Relaxed surfaces of MgNi2Sn2 (P-3m1)

Miller indices refer to the conventional cell with roughly a = 4.3 Å, c = 5.3 Å. A slab's termination, or an adsorbate's site, needn't be the most stable one. Unless it was free, the lattice is the bulk crystal's, which may come from another functional.

A (0001) slab (3 Mg, 6 Ni and 6 Sn atoms), relaxed in r2SCAN:
15
Lattice="4.4172 0 0 -2.2086 3.8254 0 0 0 27.9065" pbc="T T F"
Sn 0 2.55 7.112
Ni 2.209 1.275 7.998
Mg 0 0 8.687
Ni 0 2.55 9.689
Sn 2.209 1.275 10.494
Sn 0 2.55 12.256
Ni 2.209 1.275 13.115
Mg 0 0 13.953
Ni 0 2.55 14.791
Sn 2.209 1.275 15.65
Sn 0 2.55 17.413
Ni 2.209 1.275 18.218
Mg 0 0 19.22
Ni 0 2.55 19.908
Sn 2.209 1.275 20.794

A (01-12) slab (6 Mg, 12 Ni and 12 Sn atoms), relaxed in r2SCAN:
30
Lattice="4.4172 0 0 0 9.1922 0 0 0 24.9607" pbc="T T F"
Mg 2.209 6.133 6.979
Sn 2.209 3.049 7.088
Sn 2.209 9.144 7.06
Ni 0 4.567 7.308
Ni 0 7.687 7.335
Mg 0 0.08 9.253
Ni 2.209 1.555 9.336
Sn 0 3.05 9.28
Sn 0 6.186 9.274
Ni 2.209 7.743 9.292
Sn 2.209 0.142 11.416
Ni 0 1.691 11.43
Mg 2.209 3.201 11.407
Ni 0 4.683 11.43
Sn 2.209 6.251 11.402
Sn 0 0.218 13.545
Ni 2.209 4.868 13.531
Ni 2.209 7.861 13.531
Sn 0 3.301 13.559
Mg 0 6.351 13.554
Ni 0 7.997 15.625
Mg 2.209 0.28 15.708
Ni 0 1.808 15.669
Sn 2.209 3.366 15.686
Sn 2.209 6.502 15.681
Ni 2.209 1.865 17.626
Ni 2.209 4.985 17.653
Sn 0 0.408 17.9
Sn 0 6.502 17.873
Mg 0 3.418 17.982
